Relaxed structures from a DFT study of these cases:
- MoCl5 adsorbed on a full inhibitor layer of ethanethiol (bound by EtSH + OH* → C2H5S* + H2O; 4.5 per nm²) on amorphous Al2O3 with 7.2 OH per nm²
- the reaction [C2H5S]* + MoCl5 → Cl* + [C2H5S]MoCl4 at a full inhibitor layer of ethanethiol (bound by EtSH + OH* → C2H5S* + H2O; 4.5 per nm²) on amorphous Al2O3 with 7.2 OH per nm²
- the reaction O-H* + MoCl5 → O-MoCl4* + HCl at a full inhibitor layer of ethanethiol (bound by EtSH + OH* → C2H5S* + H2O; 4.5 per nm²) on amorphous Al2O3 with 7.2 OH per nm²
- the reaction MoCl5 → MoCl4* + Cl* at a full inhibitor layer of ethanethiol (bound by EtSH + OH* → C2H5S* + H2O; 4.5 per nm²) on amorphous Al2O3 with 7.2 OH per nm²
- MoCl5 adsorbed on a full inhibitor layer of ethanethiol (bound by EtSH + OH* → C2H5S* + H2O; 4.5 per nm²), less one molecule per cell, on amorphous Al2O3 with 7.2 OH per nm²
- the reaction O-H* + MoCl5 → O-MoCl4* + HCl at a full inhibitor layer of ethanethiol (bound by EtSH + OH* → C2H5S* + H2O; 4.5 per nm²), less one molecule per cell, on amorphous Al2O3 with 7.2 OH per nm²
- the reaction [C2H5S]* + MoCl5 → Cl* + [C2H5S]MoCl4 at a full inhibitor layer of ethanethiol (bound by EtSH + OH* → C2H5S* + H2O; 4.5 per nm²), less one molecule per cell, on amorphous Al2O3 with 7.2 OH per nm²

They can include metastable forms and reference structures, such as a clean host or a free molecule. Learned potentials proposed many of the starting structures, and made any amorphous part.

A slab (Al36C8Cl5H30MoO57S4, net moment 1 μB), relaxed in r2SCAN+rVV10 with the first 52 atoms held:
141
Lattice="10.3634 0 0 -0.0736 10.699 0 0 0 30" pbc="T T F"
H 0.559 4.656 6
H 9.607 0.713 6.199
H 5.632 10.403 6.731
O 0.467 5.129 6.829
O 9.748 10.666 6.761
H 9.216 6.821 7.071
O 5.081 10.394 7.52
H 5.85 3.325 7.611
H 1.074 0.032 7.696
O 8.667 6.339 7.703
O 9.895 2.857 7.856
O 7.309 9.059 7.923
O 7.394 1.112 8.008
O 5.21 2.731 8.013
O 2.407 3.369 8.13
Al 9.449 4.684 8.081
Al 1.776 5.05 8.104
O 2.843 6.349 8.106
Al 8.641 10.293 8.097
O 1.708 0.529 8.281
Al 1.059 2.227 8.485
Al 5.694 1.061 8.626
O 7.882 4.029 8.639
O 9.609 8.793 8.656
Al 8.473 2.212 8.85
Al 5.698 9.097 8.78
Al 8.071 7.672 8.858
O 3.776 9.044 9.201
Al 3.864 3.176 9.336
O 0.419 4.942 9.326
O 9.387 0.712 9.424
Al 3.141 7.388 9.432
O 4.031 1.361 9.509
O 6.329 7.542 9.528
Al 2.936 10.63 9.5
O 5.972 10.427 9.972
Al 6.879 4.149 10.114
O 0.801 2.328 10.245
O 5.134 4.168 10.174
Al 10.305 8.272 10.16
O 1.593 7.613 10.329
O 9.011 7.104 10.36
O 7.605 2.534 10.503
O 2.728 4.054 10.619
Al 0.226 0.58 10.739
O 4.096 6.629 10.674
Al 0.954 4.024 10.781
O 1.936 10.629 10.955
O 7.274 5.504 11.122
Al 5.875 6.843 11.183
O 9.971 9.604 11.252
Al 4.009 4.947 11.604
Al 8.895 5.909 11.685
Al 5.881 10.14 11.651
O 10.031 4.495 11.923
Al 8.06 1.864 12.082
Al 1.981 7.241 12.064
O 9.757 1.296 12.241
O 6.406 8.496 12.164
O 6.838 0.68 12.536
O 2.454 5.63 12.566
O 5.236 5.968 12.629
O 4.43 10.551 12.635
O 0.312 7.426 12.7
Al 2.582 10.398 12.681
O 4.534 3.58 12.752
Al 10.081 9.086 12.898
O 2.805 8.519 12.996
O 7.741 3.189 13.205
O 2.338 1.401 13.368
O 8.579 5.913 13.428
O 0.915 10.159 13.53
Al 0.435 1.154 13.734
Al 6.065 3.47 13.749
Al 3.531 2.604 13.839
Al 9.438 4.318 13.802
Al 7.032 8.547 13.901
Al 5.595 0.421 14.018
O 8.8 8.557 13.954
Al 2.164 5.321 14.301
Al 5.156 6.211 14.343
O 0.222 2.878 14.357
Al 9.723 6.924 14.442
O 5.163 2.04 14.507
O 0.439 5.462 14.546
H 1.171 3.25 14.604
O 6.838 10.156 14.732
O 2.56 3.705 14.77
Al 2.922 8.212 14.765
O 6.062 4.788 14.936
O 3.433 6.496 14.885
O 6.048 7.552 14.857
O 9.543 0.81 15.023
O 8.63 3.991 15.483
S 4.083 9.914 15.684
Al 8.159 10.623 15.819
H 2.673 1.115 15.944
Al 9.31 2.418 15.893
O 8.627 6.63 15.907
S 0.93 8.241 15.855
Al 7.491 5.245 15.968
H 8.48 7.422 16.493
C 3.064 0.355 16.625
O 7.821 1.541 16.574
H 1.284 6.093 16.942
H 2.144 10.478 16.998
H 0.913 3.007 17.087
H 4.785 1.443 17.33
O 0.069 2.565 17.266
C 1.205 7.121 17.297
H 7.695 1.6 17.546
S 8.525 9.23 17.503
H 3.341 7.428 17.601
C 3.888 0.971 17.736
H 6.186 8.651 17.714
H 4.571 4.213 17.781
H 6.036 3.232 17.859
H 0.278 7.201 17.863
S 6.53 5.586 17.967
C 2.395 7.529 18.14
H 6.475 10.325 18.205
H 3.306 1.731 18.257
C 5.529 4.092 18.295
C 6.849 9.302 18.284
H 4.19 0.211 18.459
H 2.298 8.557 18.493
Cl 9.389 4.846 18.894
H 2.445 6.873 19.012
Cl 2.065 3.845 19.08
Mo 10.304 2.826 19.431
Cl 0.932 0.758 19.493
Cl 8.148 1.811 19.553
C 6.946 8.884 19.738
C 5.341 3.925 19.79
H 7.343 7.872 19.826
H 4.769 3.018 19.995
H 4.79 4.768 20.208
H 5.951 8.896 20.191
H 6.304 3.852 20.293
H 7.589 9.564 20.296
Cl 10.315 3.18 21.659

A slab (Al36C8Cl5H30MoO57S4, net moment 1 μB), relaxed in r2SCAN+rVV10 with the first 52 atoms held:
141
Lattice="10.3634 0 0 -0.0736 10.699 0 0 0 30" pbc="T T F"
H 0.559 4.656 6
H 9.607 0.713 6.199
H 5.632 10.403 6.731
O 0.467 5.129 6.829
O 9.748 10.666 6.761
H 9.216 6.821 7.071
O 5.081 10.394 7.52
H 5.85 3.325 7.611
H 1.074 0.032 7.696
O 8.667 6.339 7.703
O 9.895 2.857 7.856
O 7.309 9.059 7.923
O 7.394 1.112 8.008
O 5.21 2.731 8.013
O 2.407 3.369 8.13
Al 9.449 4.684 8.081
Al 1.776 5.05 8.104
O 2.843 6.349 8.106
Al 8.641 10.293 8.097
O 1.708 0.529 8.281
Al 1.059 2.227 8.485
Al 5.694 1.061 8.626
O 7.882 4.029 8.639
O 9.609 8.793 8.656
Al 8.473 2.212 8.85
Al 5.698 9.097 8.78
Al 8.071 7.672 8.858
O 3.776 9.044 9.201
Al 3.864 3.176 9.336
O 0.419 4.942 9.326
O 9.387 0.712 9.424
Al 3.141 7.388 9.432
O 4.031 1.361 9.509
O 6.329 7.542 9.528
Al 2.936 10.63 9.5
O 5.972 10.427 9.972
Al 6.879 4.149 10.114
O 0.801 2.328 10.245
O 5.134 4.168 10.174
Al 10.305 8.272 10.16
O 1.593 7.613 10.329
O 9.011 7.104 10.36
O 7.605 2.534 10.503
O 2.728 4.054 10.619
Al 0.226 0.58 10.739
O 4.096 6.629 10.674
Al 0.954 4.024 10.781
O 1.936 10.629 10.955
O 7.274 5.504 11.122
Al 5.875 6.843 11.183
O 9.971 9.604 11.252
Al 4.009 4.947 11.604
Al 8.895 5.906 11.687
Al 5.881 10.14 11.65
O 10.032 4.494 11.925
Al 8.061 1.866 12.083
Al 1.981 7.242 12.066
O 9.756 1.295 12.242
O 6.406 8.494 12.159
O 6.834 0.685 12.533
O 2.456 5.632 12.566
O 5.236 5.969 12.628
O 4.428 10.546 12.635
O 4.542 3.577 12.745
O 0.313 7.429 12.7
Al 2.58 10.398 12.678
Al 10.081 9.088 12.898
O 2.804 8.52 13
O 7.75 3.183 13.219
O 2.338 1.4 13.362
O 8.58 5.911 13.432
O 0.914 10.162 13.532
Al 0.433 1.158 13.734
Al 3.53 2.605 13.828
Al 6.067 3.464 13.75
Al 9.446 4.319 13.813
Al 7.03 8.537 13.893
Al 5.588 0.42 14.014
O 8.798 8.557 13.951
Al 2.164 5.318 14.301
Al 5.156 6.203 14.343
O 0.22 2.877 14.368
Al 9.726 6.926 14.439
O 5.157 2.037 14.502
O 0.441 5.467 14.543
H 1.166 3.246 14.636
O 6.827 10.145 14.716
O 2.565 3.704 14.755
Al 2.932 8.209 14.767
O 6.069 4.782 14.933
O 3.436 6.492 14.885
O 6.047 7.546 14.854
O 9.547 0.804 15.033
O 8.645 4.002 15.51
S 4.09 9.911 15.706
Al 8.135 10.629 15.804
H 2.554 1.018 15.858
Al 9.296 2.415 15.901
O 8.63 6.642 15.906
S 0.937 8.241 15.858
Al 7.489 5.259 15.969
O 7.75 1.552 16.512
H 8.48 7.436 16.486
C 3.023 0.353 16.588
H 1.259 6.086 16.94
H 2.169 10.439 17.04
H 4.666 1.632 17.141
H 0.611 1.593 17.293
O 0.041 2.372 17.297
C 1.207 7.116 17.297
H 7.62 1.615 17.482
S 8.518 9.257 17.499
C 3.824 1.126 17.615
H 3.354 7.379 17.579
H 6.184 8.669 17.728
H 4.532 4.283 17.807
H 6.001 3.304 17.852
S 6.49 5.663 17.937
H 0.288 7.217 17.874
H 3.197 1.882 18.091
C 2.416 7.496 18.128
H 6.47 10.344 18.222
C 5.503 4.165 18.297
C 6.848 9.322 18.295
H 4.204 0.458 18.39
H 2.345 8.524 18.488
Cl 9.369 4.745 18.646
H 2.462 6.836 18.997
Cl 2.009 3.844 19.327
Cl 8.098 1.797 19.532
Mo 10.26 2.839 19.467
Cl 0.876 0.745 19.562
C 6.958 8.899 19.746
C 5.35 3.999 19.796
H 7.355 7.886 19.826
H 4.785 3.091 20.015
H 4.809 4.842 20.227
H 5.968 8.91 20.208
H 6.325 3.926 20.276
H 7.607 9.577 20.3
Cl 10.115 3.263 21.674

A slab (Al36C8Cl5H30MoO57S4, net moment 1 μB), relaxed in r2SCAN+rVV10 with the first 52 atoms held:
141
Lattice="10.3634 0 0 -0.0736 10.699 0 0 0 30" pbc="T T F"
H 0.559 4.656 6
H 9.607 0.713 6.199
H 5.632 10.403 6.731
O 0.467 5.129 6.829
O 9.748 10.666 6.761
H 9.216 6.821 7.071
O 5.081 10.394 7.52
H 5.85 3.325 7.611
H 1.074 0.032 7.696
O 8.667 6.339 7.703
O 9.895 2.857 7.856
O 7.309 9.059 7.923
O 7.394 1.112 8.008
O 5.21 2.731 8.013
O 2.407 3.369 8.13
Al 9.449 4.684 8.081
Al 1.776 5.05 8.104
O 2.843 6.349 8.106
Al 8.641 10.293 8.097
O 1.708 0.529 8.281
Al 1.059 2.227 8.485
Al 5.694 1.061 8.626
O 7.882 4.029 8.639
O 9.609 8.793 8.656
Al 8.473 2.212 8.85
Al 5.698 9.097 8.78
Al 8.071 7.672 8.858
O 3.776 9.044 9.201
Al 3.864 3.176 9.336
O 0.419 4.942 9.326
O 9.387 0.712 9.424
Al 3.141 7.388 9.432
O 4.031 1.361 9.509
O 6.329 7.542 9.528
Al 2.936 10.63 9.5
O 5.972 10.427 9.972
Al 6.879 4.149 10.114
O 0.801 2.328 10.245
O 5.134 4.168 10.174
Al 10.305 8.272 10.16
O 1.593 7.613 10.329
O 9.011 7.104 10.36
O 7.605 2.534 10.503
O 2.728 4.054 10.619
Al 0.226 0.58 10.739
O 4.096 6.629 10.674
Al 0.954 4.024 10.781
O 1.936 10.629 10.955
O 7.274 5.504 11.122
Al 5.875 6.843 11.183
O 9.971 9.604 11.252
Al 4.009 4.947 11.604
Al 8.897 5.905 11.682
Al 5.88 10.14 11.65
O 10.03 4.488 11.924
Al 8.062 1.867 12.082
Al 1.978 7.243 12.065
O 6.402 8.495 12.161
O 9.758 1.295 12.25
O 6.837 0.684 12.531
O 2.453 5.632 12.563
O 5.239 5.965 12.626
O 4.43 10.549 12.638
O 0.308 7.426 12.696
Al 2.58 10.398 12.688
O 4.53 3.585 12.755
Al 10.075 9.084 12.898
O 2.804 8.518 13
O 7.741 3.191 13.206
O 2.335 1.399 13.382
O 8.575 5.91 13.42
O 0.911 10.154 13.534
Al 0.434 1.149 13.75
Al 3.528 2.605 13.843
Al 6.065 3.483 13.75
Al 9.428 4.312 13.807
Al 7.021 8.545 13.899
Al 5.598 0.434 14.008
O 8.79 8.554 13.953
Al 2.157 5.319 14.293
Al 5.155 6.216 14.335
O 0.22 2.871 14.382
Al 9.709 6.915 14.437
O 5.165 2.048 14.502
O 0.433 5.458 14.538
H 1.164 3.247 14.625
O 6.824 10.154 14.722
O 2.565 3.71 14.777
Al 2.923 8.212 14.769
O 6.066 4.802 14.941
O 3.429 6.493 14.883
O 6.018 7.571 14.854
O 9.555 0.801 15.051
O 8.633 3.99 15.488
S 4.048 9.935 15.686
Al 8.141 10.622 15.813
Al 9.301 2.416 15.914
O 8.613 6.615 15.903
S 0.918 8.214 15.851
Al 7.484 5.221 16.009
H 2.982 1.268 16.275
O 7.775 1.546 16.509
H 8.436 7.405 16.478
C 3.011 0.273 16.729
H 1.935 10.543 16.694
H 5.42 3.027 16.869
H 1.411 6.059 16.869
H 4.415 5.399 16.984
H 0.851 2.93 17.25
C 1.152 7.047 17.255
H 7.499 1.7 17.435
O 10.332 2.551 17.362
H 3.761 3.093 17.474
S 8.483 9.217 17.49
C 4.79 3.386 17.684
H 0.16 6.972 17.695
H 6.151 8.64 17.729
C 4.873 4.889 17.834
H 3.159 7.644 17.843
S 6.583 5.499 18.036
C 3.568 0.33 18.136
H 4.581 0.731 18.136
H 6.437 10.333 18.157
C 2.157 7.546 18.27
C 6.812 9.315 18.274
H 5.106 2.902 18.609
H 3.522 10.037 18.585
H 4.341 5.214 18.73
H 1.851 8.511 18.674
H 2.95 0.979 18.757
Cl 9.486 4.878 19.036
H 2.211 6.831 19.095
Cl 0.31 0.535 19.535
Cl 7.763 2.13 19.456
Cl 1.959 3.386 19.513
Mo 10.056 2.732 19.556
C 6.914 8.954 19.742
H 7.291 7.939 19.865
H 5.925 9.006 20.204
H 7.575 9.644 20.267
Cl 9.915 2.959 21.791

A slab (Al36C8H30O57S4), relaxed in r2SCAN+rVV10 with the first 52 atoms held:
135
Lattice="10.3634 0 0 -0.0736 10.699 0 0 0 27.5" pbc="T T F"
H 0.559 4.656 6
H 9.607 0.713 6.199
H 5.632 10.403 6.731
O 0.467 5.129 6.829
O 9.748 10.666 6.761
H 9.216 6.821 7.071
O 5.081 10.394 7.52
H 5.85 3.325 7.611
H 1.074 0.032 7.696
O 8.667 6.339 7.703
O 9.895 2.857 7.856
O 7.309 9.059 7.923
O 7.394 1.112 8.008
O 5.21 2.731 8.013
O 2.407 3.369 8.13
Al 9.449 4.684 8.081
Al 1.776 5.05 8.104
O 2.843 6.349 8.106
Al 8.641 10.293 8.097
O 1.708 0.529 8.281
Al 1.059 2.227 8.485
Al 5.694 1.061 8.626
O 7.882 4.029 8.639
O 9.609 8.793 8.656
Al 8.473 2.212 8.85
Al 5.698 9.097 8.78
Al 8.071 7.672 8.858
O 3.776 9.044 9.201
Al 3.864 3.176 9.336
O 0.419 4.942 9.326
O 9.387 0.712 9.424
Al 3.141 7.388 9.432
O 4.031 1.361 9.509
O 6.329 7.542 9.528
Al 2.936 10.63 9.5
O 5.972 10.427 9.972
Al 6.879 4.149 10.114
O 0.801 2.328 10.245
O 5.134 4.168 10.174
Al 10.305 8.272 10.16
O 1.593 7.613 10.329
O 9.011 7.104 10.36
O 7.605 2.534 10.503
O 2.728 4.054 10.619
Al 0.226 0.58 10.739
O 4.096 6.629 10.674
Al 0.954 4.024 10.781
O 1.936 10.629 10.955
O 7.274 5.504 11.122
Al 5.875 6.843 11.183
O 9.971 9.604 11.252
Al 4.009 4.947 11.604
Al 8.895 5.911 11.684
Al 5.883 10.139 11.651
O 10.033 4.499 11.916
Al 8.059 1.868 12.083
Al 1.972 7.245 12.067
O 9.748 1.282 12.247
O 6.405 8.497 12.17
O 6.84 0.678 12.538
O 2.459 5.638 12.566
O 5.239 5.972 12.635
O 4.434 10.55 12.642
O 4.546 3.581 12.739
O 0.303 7.427 12.697
Al 2.582 10.4 12.68
Al 10.068 9.082 12.901
O 2.802 8.522 13
O 7.735 3.199 13.193
O 2.349 1.397 13.358
O 8.578 5.902 13.424
O 0.911 10.151 13.534
Al 0.434 1.146 13.74
Al 6.069 3.498 13.744
Al 3.535 2.611 13.826
Al 9.459 4.306 13.786
Al 7.011 8.562 13.915
Al 5.599 0.449 14.005
O 8.781 8.545 13.962
O 0.252 2.876 14.29
Al 2.164 5.324 14.298
Al 5.153 6.232 14.344
O 5.171 2.062 14.511
O 0.442 5.475 14.549
Al 9.686 6.905 14.455
H 1.171 3.236 14.595
O 2.603 3.726 14.762
Al 2.918 8.229 14.767
O 6.815 10.172 14.751
O 6.079 4.82 14.945
O 3.425 6.512 14.898
O 5.976 7.613 14.873
O 9.577 0.803 15.071
O 8.708 3.97 15.455
S 3.995 9.988 15.71
H 2.441 1.093 15.778
Al 8.133 10.675 15.829
Al 9.415 2.425 15.943
O 8.554 6.583 15.926
S 0.897 8.223 15.857
Al 7.518 5.111 16.018
C 2.848 0.409 16.521
O 7.819 1.603 16.509
H 8.397 7.379 16.499
H 1.619 6.166 16.938
H 1.951 10.49 16.877
H 4.59 4.367 17.071
H 7.237 2.001 17.166
O 0.217 2.473 17.204
H 4.35 1.777 17.269
C 1.19 7.106 17.289
H 6.061 8.764 17.274
S 8.422 9.228 17.499
C 3.515 1.179 17.642
H 4.859 6.015 17.646
H 0.41 3.294 17.654
H 0.196 6.895 17.682
C 4.989 4.958 17.896
H 3.065 7.992 17.938
H 2.776 1.853 18.079
S 6.793 4.609 18.061
C 6.668 9.182 18.078
C 2.068 7.774 18.331
H 6.335 10.208 18.254
H 3.886 0.508 18.419
H 1.621 8.709 18.672
H 3.201 4.789 19.085
C 4.277 4.627 19.194
H 2.185 7.116 19.195
H 6.879 7.325 19.169
C 6.554 8.354 19.343
H 4.436 3.583 19.468
H 5.512 8.329 19.675
H 4.64 5.25 20.013
H 7.159 8.773 20.148

A slab (Al36C8Cl5H30MoO57S4, net moment 1 μB), relaxed in r2SCAN+rVV10 with the first 52 atoms held:
141
Lattice="10.3634 0 0 -0.0736 10.699 0 0 0 30" pbc="T T F"
H 0.559 4.656 6
H 9.607 0.713 6.199
H 5.632 10.403 6.731
O 0.467 5.129 6.829
O 9.748 10.666 6.761
H 9.216 6.821 7.071
O 5.081 10.394 7.52
H 5.85 3.325 7.611
H 1.074 0.032 7.696
O 8.667 6.339 7.703
O 9.895 2.857 7.856
O 7.309 9.059 7.923
O 7.394 1.112 8.008
O 5.21 2.731 8.013
O 2.407 3.369 8.13
Al 9.449 4.684 8.081
Al 1.776 5.05 8.104
O 2.843 6.349 8.106
Al 8.641 10.293 8.097
O 1.708 0.529 8.281
Al 1.059 2.227 8.485
Al 5.694 1.061 8.626
O 7.882 4.029 8.639
O 9.609 8.793 8.656
Al 8.473 2.212 8.85
Al 5.698 9.097 8.78
Al 8.071 7.672 8.858
O 3.776 9.044 9.201
Al 3.864 3.176 9.336
O 0.419 4.942 9.326
O 9.387 0.712 9.424
Al 3.141 7.388 9.432
O 4.031 1.361 9.509
O 6.329 7.542 9.528
Al 2.936 10.63 9.5
O 5.972 10.427 9.972
Al 6.879 4.149 10.114
O 0.801 2.328 10.245
O 5.134 4.168 10.174
Al 10.305 8.272 10.16
O 1.593 7.613 10.329
O 9.011 7.104 10.36
O 7.605 2.534 10.503
O 2.728 4.054 10.619
Al 0.226 0.58 10.739
O 4.096 6.629 10.674
Al 0.954 4.024 10.781
O 1.936 10.629 10.955
O 7.274 5.504 11.122
Al 5.875 6.843 11.183
O 9.971 9.604 11.252
Al 4.009 4.947 11.604
Al 5.872 10.135 11.645
Al 8.895 5.911 11.681
O 10.033 4.488 11.922
Al 8.055 1.864 12.08
Al 1.978 7.243 12.062
O 6.41 8.502 12.166
O 9.752 1.285 12.277
O 6.83 0.681 12.513
O 2.452 5.634 12.561
O 5.237 5.966 12.627
O 4.428 10.554 12.627
O 0.311 7.419 12.691
Al 2.579 10.399 12.693
O 4.521 3.581 12.755
Al 10.079 9.074 12.897
O 2.792 8.521 13
O 7.711 3.198 13.173
O 2.338 1.382 13.404
O 8.584 5.906 13.415
O 0.9 10.147 13.55
Al 6.054 3.497 13.746
Al 0.431 1.139 13.788
Al 3.532 2.593 13.85
Al 9.453 4.311 13.773
Al 7.044 8.577 13.903
Al 5.621 0.44 13.994
O 8.806 8.535 13.96
Al 2.161 5.324 14.293
Al 5.155 6.241 14.334
O 0.239 2.869 14.387
O 5.175 2.048 14.509
Al 9.69 6.911 14.452
H 1.215 3.242 14.628
O 0.437 5.471 14.556
O 2.548 3.706 14.747
O 6.902 10.212 14.708
O 6.066 7.567 14.847
Al 2.889 8.219 14.77
O 6.037 4.814 14.949
O 3.423 6.508 14.883
O 9.599 0.814 15.183
O 8.629 3.978 15.393
S 4.158 9.866 15.602
Al 9.359 2.474 15.934
O 8.586 6.583 15.925
S 0.905 8.241 15.894
Al 8.117 10.676 15.922
Al 7.485 5.155 15.987
H 2.817 0.963 16.411
H 8.308 7.383 16.449
O 7.891 1.609 16.65
C 3.406 0.172 16.879
H 1.494 6.079 16.85
H 10.161 4.177 17.243
C 1.181 7.039 17.263
H 5.038 1.504 17.352
H 7.324 1.943 17.355
O 10.202 3.215 17.351
S 7.697 9.081 17.416
H 2.644 10.196 17.378
H 0.194 6.894 17.704
C 4.443 0.725 17.836
H 4.728 5.508 17.762
H 3.168 7.69 17.852
S 6.972 4.657 18.085
H 5.866 6.804 18.18
H 5.036 10.635 18.19
Cl 0.686 0.68 18.331
Cl 2.562 3.567 18.326
C 2.176 7.538 18.289
C 5.554 5.784 18.422
H 9.765 8.891 18.649
H 3.942 1.181 18.691
H 1.848 8.477 18.741
C 8.734 9.103 18.928
H 2.266 6.79 19.079
Mo 0.567 2.809 19.281
H 8.189 7.068 19.448
H 8.703 10.105 19.353
Cl 10.309 4.982 19.789
C 5.153 5.666 19.879
C 8.193 8.065 19.894
Cl 8.807 2.203 19.97
H 4.8 4.659 20.105
H 4.348 6.368 20.111
H 7.172 8.309 20.196
H 5.999 5.887 20.531
H 8.816 8.033 20.79
Cl 1.654 2.305 21.187

A slab (Al36C8H30O57S4), relaxed in r2SCAN+rVV10 with the first 52 atoms held:
135
Lattice="10.3634 0 0 -0.0736 10.699 0 0 0 27.5" pbc="T T F"
H 0.559 4.656 6
H 9.607 0.713 6.199
H 5.632 10.403 6.731
O 0.467 5.129 6.829
O 9.748 10.666 6.761
H 9.216 6.821 7.071
O 5.081 10.394 7.52
H 5.85 3.325 7.611
H 1.074 0.032 7.696
O 8.667 6.339 7.703
O 9.895 2.857 7.856
O 7.309 9.059 7.923
O 7.394 1.112 8.008
O 5.21 2.731 8.013
O 2.407 3.369 8.13
Al 9.449 4.684 8.081
Al 1.776 5.05 8.104
O 2.843 6.349 8.106
Al 8.641 10.293 8.097
O 1.708 0.529 8.281
Al 1.059 2.227 8.485
Al 5.694 1.061 8.626
O 7.882 4.029 8.639
O 9.609 8.793 8.656
Al 8.473 2.212 8.85
Al 5.698 9.097 8.78
Al 8.071 7.672 8.858
O 3.776 9.044 9.201
Al 3.864 3.176 9.336
O 0.419 4.942 9.326
O 9.387 0.712 9.424
Al 3.141 7.388 9.432
O 4.031 1.361 9.509
O 6.329 7.542 9.528
Al 2.936 10.63 9.5
O 5.972 10.427 9.972
Al 6.879 4.149 10.114
O 0.801 2.328 10.245
O 5.134 4.168 10.174
Al 10.305 8.272 10.16
O 1.593 7.613 10.329
O 9.011 7.104 10.36
O 7.605 2.534 10.503
O 2.728 4.054 10.619
Al 0.226 0.58 10.739
O 4.096 6.629 10.674
Al 0.954 4.024 10.781
O 1.936 10.629 10.955
O 7.274 5.504 11.122
Al 5.875 6.843 11.183
O 9.971 9.604 11.252
Al 4.009 4.947 11.604
Al 8.896 5.909 11.685
Al 5.882 10.137 11.651
O 10.036 4.495 11.921
Al 8.058 1.867 12.083
Al 1.97 7.246 12.068
O 9.752 1.29 12.246
O 6.401 8.496 12.172
O 6.844 0.672 12.539
O 2.459 5.64 12.567
O 5.239 5.972 12.635
O 4.433 10.548 12.641
O 4.545 3.581 12.736
O 0.301 7.429 12.696
Al 2.58 10.399 12.678
Al 10.065 9.083 12.902
O 2.8 8.522 13.002
O 7.729 3.2 13.184
O 2.348 1.397 13.353
O 8.578 5.901 13.423
O 0.91 10.152 13.535
Al 0.43 1.147 13.742
Al 6.069 3.502 13.739
Al 3.536 2.609 13.821
Al 9.465 4.306 13.79
Al 7.007 8.563 13.917
Al 5.596 0.448 14.002
O 8.778 8.545 13.963
O 0.264 2.869 14.336
Al 2.163 5.324 14.299
Al 5.152 6.232 14.345
O 5.173 2.063 14.505
O 0.44 5.474 14.543
Al 9.683 6.904 14.455
H 1.197 3.234 14.618
O 2.601 3.723 14.755
Al 2.916 8.226 14.77
O 6.805 10.172 14.757
O 6.076 4.82 14.944
O 3.424 6.51 14.898
O 5.97 7.616 14.874
O 9.552 0.802 15.047
O 8.696 3.96 15.439
H 2.366 1.019 15.745
S 3.995 9.985 15.716
Al 8.125 10.681 15.828
Al 9.427 2.429 15.94
O 8.546 6.578 15.925
S 0.895 8.212 15.863
Al 7.518 5.1 16.018
C 2.84 0.409 16.511
O 7.843 1.601 16.547
H 8.398 7.369 16.505
H 1.552 6.115 16.921
H 1.993 10.479 16.949
H 4.339 1.858 17.099
H 7.223 2.035 17.146
H 4.586 4.344 17.056
O 0.231 2.551 17.197
C 1.18 7.075 17.283
H 6.074 8.781 17.268
C 3.523 1.283 17.543
S 8.435 9.235 17.498
H 4.85 5.977 17.676
H 0.188 6.904 17.701
H 2.788 1.989 17.934
C 4.983 4.914 17.897
H 3.102 7.892 17.886
H 0.041 2.202 18.066
S 6.79 4.571 18.055
C 6.682 9.181 18.08
C 2.111 7.699 18.305
H 6.352 10.205 18.278
H 3.925 0.686 18.364
H 1.705 8.642 18.675
H 3.192 4.683 19.068
H 6.883 7.298 19.127
C 4.27 4.546 19.183
H 2.232 7.024 19.156
C 6.565 8.324 19.326
H 4.451 3.5 19.44
H 5.524 8.299 19.661
H 4.615 5.161 20.016
H 7.175 8.72 20.14
